Relaxed structures from a DFT study of CH3CH(CH)NC(CH3)NCH(CH3)CH3 adsorbed on Co(0001)

They can include metastable forms and reference structures, such as a clean host or a free molecule. Learned potentials proposed many of the starting structures, and made any amorphous part.

A slab (C8Co100H15N2, net moment 163.7 μB), relaxed in rev-vdW-DF2 with the first 50 atoms held:
125
Lattice="12.3913 0 0 -6.1956 10.7311 0 0 0 25" pbc="T T F"
Co 0 1.431 6
Co 2.478 1.431 6
Co 4.956 1.431 6
Co 7.435 1.431 6
Co 9.913 1.431 6
Co -1.239 3.577 6
Co 1.239 3.577 6
Co 3.717 3.577 6
Co 6.196 3.577 6
Co 8.674 3.577 6
Co -2.478 5.723 6
Co 0 5.723 6
Co 2.478 5.723 6
Co 4.957 5.723 6
Co 7.435 5.723 6
Co -3.717 7.87 6
Co -1.239 7.87 6
Co 1.239 7.87 6
Co 3.717 7.87 6
Co 6.196 7.87 6
Co -4.957 10.016 6
Co -2.478 10.016 6
Co 0 10.016 6
Co 2.478 10.016 6
Co 4.957 10.016 6
Co 1.239 0.715 8.001
Co 3.717 0.715 8.001
Co 6.196 0.715 8.001
Co 8.674 0.715 8.001
Co 11.152 0.715 8.001
Co 0 2.862 8.001
Co 2.478 2.862 8.001
Co 4.957 2.862 8.001
Co 7.435 2.862 8.001
Co 9.913 2.862 8.001
Co -1.239 5.008 8.001
Co 1.239 5.008 8.001
Co 3.717 5.008 8.001
Co 6.196 5.008 8.001
Co 8.674 5.008 8.001
Co -2.478 7.154 8.001
Co 0 7.154 8.001
Co 2.478 7.154 8.001
Co 4.957 7.154 8.001
Co 7.435 7.154 8.001
Co -3.717 9.3 8.001
Co -1.239 9.3 8.001
Co 1.239 9.3 8.001
Co 3.717 9.3 8.001
Co 6.196 9.3 8.001
Co 0.001 1.432 10.028
Co 2.481 1.439 10.04
Co 4.946 1.441 10.043
Co 7.417 1.449 10.027
Co -1.235 3.572 10.03
Co 1.243 3.578 10.044
Co 3.723 3.588 10.049
Co -2.472 5.718 10.038
Co 0.001 5.719 10.046
Co 2.48 5.725 10.044
Co 7.437 5.714 10.031
Co -3.711 7.872 10.031
Co -1.238 7.87 10.04
Co 1.233 7.864 10.03
Co -4.957 10.021 10.021
Co -2.478 10.023 10.038
Co -0.008 10.02 10.027
Co 2.479 10.003 9.994
Co 9.934 1.428 10.056
Co 6.2 3.583 10.065
Co 8.682 3.563 10.061
Co 4.957 5.749 10.069
Co 3.724 7.881 10.083
Co 6.188 7.866 10.059
Co 4.959 10.01 10.074
Co 8.57 0.73 11.915
Co 1.194 9.288 11.945
Co 1.257 0.716 11.966
Co 3.71 0.718 11.986
Co 6.151 0.702 11.973
Co 11.224 0.685 12.043
Co 7.439 2.846 12.047
Co -0.007 2.854 11.973
Co 2.478 2.869 11.988
Co 4.947 2.872 11.992
Co -1.246 4.979 11.984
Co 1.235 5.001 11.989
Co 3.725 5.037 11.994
Co 6.197 5.014 11.986
Co 8.689 5.003 11.972
Co -2.461 7.145 11.98
Co -0.008 7.143 11.984
Co 2.454 7.147 11.975
Co 7.485 7.115 11.952
Co -3.695 9.301 11.963
Co -1.248 9.293 11.983
Co 6.264 9.269 12.001
Co 9.915 2.838 12.067
Co 4.954 7.222 12.127
Co 3.614 9.354 12.055
C 8.947 1.869 13.434
N 5.455 8.524 13.634
N 4.207 10.575 13.636
H 8.265 2.518 14.042
C 4.309 9.261 14.036
H 7.261 7.65 14.114
C 9.539 0.814 14.382
C 6.385 8.006 14.702
H 5.429 6.051 14.837
H 8.695 0.287 14.862
H -1.132 1.973 15.019
H 3.384 7.61 15.039
H 2.369 9.057 14.968
H -5.124 9.972 14.983
C 3.4 8.704 15.105
C 10.401 1.46 15.477
C 5.891 6.799 15.502
C 6.873 9.144 15.592
H 9.803 2.197 16.033
H 6.757 6.326 15.99
H 3.731 8.994 16.118
H 10.77 0.703 16.185
H 6.064 9.533 16.229
H 5.175 7.072 16.288
H -4.717 8.783 16.253

A slab (C8Co100H15N2, net moment 164.2 μB), relaxed in rev-vdW-DF2 with the first 50 atoms held:
125
Lattice="12.3913 0 0 -6.1956 10.7311 0 0 0 25" pbc="T T F"
Co 0 1.431 6
Co 2.478 1.431 6
Co 4.956 1.431 6
Co 7.435 1.431 6
Co 9.913 1.431 6
Co -1.239 3.577 6
Co 1.239 3.577 6
Co 3.717 3.577 6
Co 6.196 3.577 6
Co 8.674 3.577 6
Co -2.478 5.723 6
Co 0 5.723 6
Co 2.478 5.723 6
Co 4.957 5.723 6
Co 7.435 5.723 6
Co -3.717 7.87 6
Co -1.239 7.87 6
Co 1.239 7.87 6
Co 3.717 7.87 6
Co 6.196 7.87 6
Co -4.957 10.016 6
Co -2.478 10.016 6
Co 0 10.016 6
Co 2.478 10.016 6
Co 4.957 10.016 6
Co 1.239 0.715 8.001
Co 3.717 0.715 8.001
Co 6.196 0.715 8.001
Co 8.674 0.715 8.001
Co 11.152 0.715 8.001
Co 0 2.862 8.001
Co 2.478 2.862 8.001
Co 4.957 2.862 8.001
Co 7.435 2.862 8.001
Co 9.913 2.862 8.001
Co -1.239 5.008 8.001
Co 1.239 5.008 8.001
Co 3.717 5.008 8.001
Co 6.196 5.008 8.001
Co 8.674 5.008 8.001
Co -2.478 7.154 8.001
Co 0 7.154 8.001
Co 2.478 7.154 8.001
Co 4.957 7.154 8.001
Co 7.435 7.154 8.001
Co -3.717 9.3 8.001
Co -1.239 9.3 8.001
Co 1.239 9.3 8.001
Co 3.717 9.3 8.001
Co 6.196 9.3 8.001
Co -0.002 1.433 10.037
Co 2.481 1.422 10.022
Co 7.435 1.43 10.049
Co 9.913 1.433 10.046
Co 1.242 3.587 10.028
Co 3.72 3.573 10.036
Co 8.671 3.574 10.045
Co 2.477 5.721 10.023
Co 4.97 5.726 10.018
Co 7.441 5.725 10.036
Co -3.72 7.872 10.03
Co 3.714 7.872 10.038
Co 6.193 7.876 10.041
Co -4.962 10.016 10.043
Co -2.477 10.011 10.036
Co 0.001 10.019 10.044
Co 2.476 10.013 10.046
Co 4.953 10.019 10.049
Co 4.956 1.438 10.06
Co -1.241 3.593 10.057
Co 6.189 3.573 10.061
Co -2.463 5.712 10.059
Co 0 5.721 10.09
Co -1.22 7.86 10.061
Co 1.223 7.86 10.062
Co -2.528 7.183 11.944
Co 1.239 0.723 11.976
Co 3.706 0.69 11.976
Co 6.196 0.72 11.988
Co 8.672 0.715 11.989
Co 11.149 0.722 11.989
Co 2.464 2.822 11.989
Co 0.001 2.851 11.961
Co 7.43 2.858 11.989
Co 9.911 2.869 11.989
Co 1.299 5.002 11.979
Co 3.757 5.03 11.974
Co 6.215 5.03 11.975
Co 8.662 4.996 11.973
Co 2.493 7.165 11.969
Co 4.953 7.15 11.971
Co 7.414 7.162 11.976
Co -3.734 9.315 11.976
Co -1.233 9.315 11.972
Co 1.229 9.293 11.99
Co 3.713 9.303 11.989
Co 6.187 9.306 11.991
Co 4.946 2.867 12.052
Co -1.245 5.027 12.105
Co -0.02 7.131 12.118
C 3.443 3.729 13.386
H -2.353 7.227 13.83
H 4.308 3.203 13.9
N 1.391 4.963 13.896
N -0.645 6.041 13.865
C 2.566 4.308 14.504
C 0.325 5.352 14.566
C -1.726 6.741 14.628
H 3.661 6.163 14.745
H 9.45 4.941 14.812
H -0.588 8.579 14.799
H 2.237 3.457 15.136
C 3.368 5.301 15.363
C -2.73 5.861 15.381
C -1.215 7.935 15.435
H -3.676 6.416 15.477
H 4.284 4.821 15.74
H -2.071 8.53 15.789
H -0.688 4.176 16.021
C 0.117 4.927 15.996
H 2.786 5.664 16.223
H -0.624 7.641 16.315
H 1.015 4.464 16.412
H -2.401 5.591 16.392
H -0.178 5.754 16.649

A slab (C8Co100H15N2, net moment 163.3 μB), relaxed in rev-vdW-DF2 with the first 50 atoms held:
125
Lattice="12.3913 0 0 -6.1956 10.7311 0 0 0 25" pbc="T T F"
Co 0 1.431 6
Co 2.478 1.431 6
Co 4.956 1.431 6
Co 7.435 1.431 6
Co 9.913 1.431 6
Co -1.239 3.577 6
Co 1.239 3.577 6
Co 3.717 3.577 6
Co 6.196 3.577 6
Co 8.674 3.577 6
Co -2.478 5.723 6
Co 0 5.723 6
Co 2.478 5.723 6
Co 4.957 5.723 6
Co 7.435 5.723 6
Co -3.717 7.87 6
Co -1.239 7.87 6
Co 1.239 7.87 6
Co 3.717 7.87 6
Co 6.196 7.87 6
Co -4.957 10.016 6
Co -2.478 10.016 6
Co 0 10.016 6
Co 2.478 10.016 6
Co 4.957 10.016 6
Co 1.239 0.715 8.001
Co 3.717 0.715 8.001
Co 6.196 0.715 8.001
Co 8.674 0.715 8.001
Co 11.152 0.715 8.001
Co 0 2.862 8.001
Co 2.478 2.862 8.001
Co 4.957 2.862 8.001
Co 7.435 2.862 8.001
Co 9.913 2.862 8.001
Co -1.239 5.008 8.001
Co 1.239 5.008 8.001
Co 3.717 5.008 8.001
Co 6.196 5.008 8.001
Co 8.674 5.008 8.001
Co -2.478 7.154 8.001
Co 0 7.154 8.001
Co 2.478 7.154 8.001
Co 4.957 7.154 8.001
Co 7.435 7.154 8.001
Co -3.717 9.3 8.001
Co -1.239 9.3 8.001
Co 1.239 9.3 8.001
Co 3.717 9.3 8.001
Co 6.196 9.3 8.001
Co 0.019 1.449 10.025
Co 2.489 1.441 10.041
Co 4.954 1.44 10.039
Co 7.431 1.433 10.025
Co 9.888 1.427 10.049
Co 3.711 3.59 10.049
Co 6.191 3.578 10.043
Co 8.668 3.571 10.026
Co -2.487 5.718 10.029
Co -0.001 5.718 10.027
Co 4.953 5.726 10.045
Co 7.433 5.72 10.044
Co -3.72 7.872 10.037
Co -1.243 7.871 10.032
Co 6.198 7.865 10.027
Co -4.948 10.021 10.025
Co -2.477 10.022 10.036
Co 0.006 10.018 10.029
Co 4.955 10.003 9.985
Co -1.246 3.562 10.053
Co 1.236 3.583 10.061
Co 2.479 5.754 10.073
Co 1.245 7.867 10.077
Co 3.705 7.881 10.09
Co 2.469 10.007 10.079
Co 11.25 0.734 11.902
Co 6.239 9.291 11.938
Co 1.284 0.704 11.969
Co 3.724 0.718 11.983
Co 6.178 0.716 11.964
Co 8.602 0.691 12.04
Co -0.005 2.847 12.049
Co 2.486 2.872 11.991
Co 4.955 2.87 11.986
Co 7.441 2.854 11.97
Co -1.264 4.995 11.952
Co 1.238 5.008 11.974
Co 3.706 5.039 11.997
Co 6.196 5.002 11.987
Co 8.676 4.98 11.979
Co -2.509 7.144 11.967
Co -0.059 7.11 11.966
Co 7.436 7.144 11.981
Co 4.976 7.15 11.974
Co -3.712 9.294 11.98
Co -1.263 9.302 11.963
Co 1.168 9.26 12.045
Co 3.82 9.362 12.045
Co 9.915 2.839 12.057
Co 2.474 7.229 12.159
C 10.925 1.903 13.414
N 3.282 10.607 13.611
N 2 8.559 13.702
H -0.772 2.548 14.015
H -0.453 7.176 14.011
C 3.194 9.281 13.997
C 10.357 0.835 14.358
H 0.921 6.104 14.5
H -0.399 9.641 14.689
H 11.21 0.297 14.81
C 0.343 6.998 14.776
H 5.17 8.982 14.829
C 1.223 8.218 14.943
H 8.65 1.982 15.05
H 4.047 7.635 15.076
C 4.124 8.73 15.056
C 0.412 9.431 15.406
C 9.521 1.466 15.481
H 1.036 10.333 15.474
H -0.206 6.79 15.709
H 1.961 7.974 15.726
H 10.132 2.199 16.028
H 3.89 9.122 16.062
H 9.176 0.702 16.194
H -0.034 9.238 16.394

A slab (C8Co100H15N2, net moment 163.9 μB), relaxed in rev-vdW-DF2 with the first 50 atoms held:
125
Lattice="12.3913 0 0 -6.1956 10.7311 0 0 0 25" pbc="T T F"
Co 0 1.431 6
Co 2.478 1.431 6
Co 4.956 1.431 6
Co 7.435 1.431 6
Co 9.913 1.431 6
Co -1.239 3.577 6
Co 1.239 3.577 6
Co 3.717 3.577 6
Co 6.196 3.577 6
Co 8.674 3.577 6
Co -2.478 5.723 6
Co 0 5.723 6
Co 2.478 5.723 6
Co 4.957 5.723 6
Co 7.435 5.723 6
Co -3.717 7.87 6
Co -1.239 7.87 6
Co 1.239 7.87 6
Co 3.717 7.87 6
Co 6.196 7.87 6
Co -4.957 10.016 6
Co -2.478 10.016 6
Co 0 10.016 6
Co 2.478 10.016 6
Co 4.957 10.016 6
Co 1.239 0.715 8.001
Co 3.717 0.715 8.001
Co 6.196 0.715 8.001
Co 8.674 0.715 8.001
Co 11.152 0.715 8.001
Co 0 2.862 8.001
Co 2.478 2.862 8.001
Co 4.957 2.862 8.001
Co 7.435 2.862 8.001
Co 9.913 2.862 8.001
Co -1.239 5.008 8.001
Co 1.239 5.008 8.001
Co 3.717 5.008 8.001
Co 6.196 5.008 8.001
Co 8.674 5.008 8.001
Co -2.478 7.154 8.001
Co 0 7.154 8.001
Co 2.478 7.154 8.001
Co 4.957 7.154 8.001
Co 7.435 7.154 8.001
Co -3.717 9.3 8.001
Co -1.239 9.3 8.001
Co 1.239 9.3 8.001
Co 3.717 9.3 8.001
Co 6.196 9.3 8.001
Co -0.003 1.425 10.04
Co 2.478 1.429 10.044
Co 4.954 1.431 10.045
Co 7.432 1.43 10.039
Co 9.915 1.436 10.037
Co 1.234 3.57 10.021
Co 3.713 3.578 10.037
Co 6.193 3.577 10.044
Co 8.672 3.578 10.046
Co -0.001 5.721 10.037
Co 2.478 5.74 10.039
Co 4.957 5.725 10.038
Co 7.437 5.721 10.045
Co -3.722 7.87 10.041
Co -1.248 7.87 10.025
Co 1.255 7.858 10.039
Co 6.193 7.867 10.037
Co -4.962 10.017 10.04
Co -2.482 10.019 10.041
Co 0 10.014 10.034
Co -1.238 3.587 10.057
Co -2.472 5.72 10.06
Co 3.704 7.881 10.079
Co 2.496 10.009 10.053
Co 4.934 10.002 10.062
Co 1.245 0.713 11.984
Co 3.714 0.718 11.989
Co 6.186 0.717 11.98
Co 8.662 0.732 11.966
Co 11.156 0.725 11.97
Co 0.01 2.838 11.973
Co 2.473 2.868 11.973
Co 4.954 2.86 11.985
Co 7.431 2.864 11.984
Co 9.912 2.872 11.979
Co 1.254 4.978 11.981
Co 3.724 4.995 11.966
Co 6.2 5.003 11.985
Co 8.675 5.007 11.989
Co 4.971 7.143 11.972
Co 7.437 7.148 11.983
Co -2.501 7.177 11.978
Co -0.027 7.189 11.985
Co -3.719 9.306 11.985
Co -1.252 9.299 11.973
Co 1.209 9.313 11.955
Co 6.21 9.294 11.967
Co -1.229 5.019 12.055
Co 2.487 7.13 12.059
Co 3.71 9.293 12.138
C 0.228 5.855 13.37
H -0.627 5.289 13.872
N 2.07 7.386 13.924
H 10.963 0.062 14.027
N 3.437 9.238 14.069
C 1.08 6.441 14.5
H 2.474 4.785 14.626
C 2.589 8.383 14.662
H 8.745 0.97 14.763
C 4.189 10.273 14.826
H 0.392 6.987 15.175
H 5.893 8.977 15.157
C 1.774 5.316 15.289
C 9.537 0.648 15.461
H 10.179 1.521 15.654
H 1.029 4.592 15.654
C 5.266 9.674 15.734
C 2.13 8.571 16.089
H 1.215 9.187 16.091
H 5.912 10.479 16.116
H 2.336 5.704 16.151
H 9.065 0.363 16.41
H 1.894 7.62 16.574
H 4.856 9.131 16.597
H 2.876 9.081 16.698
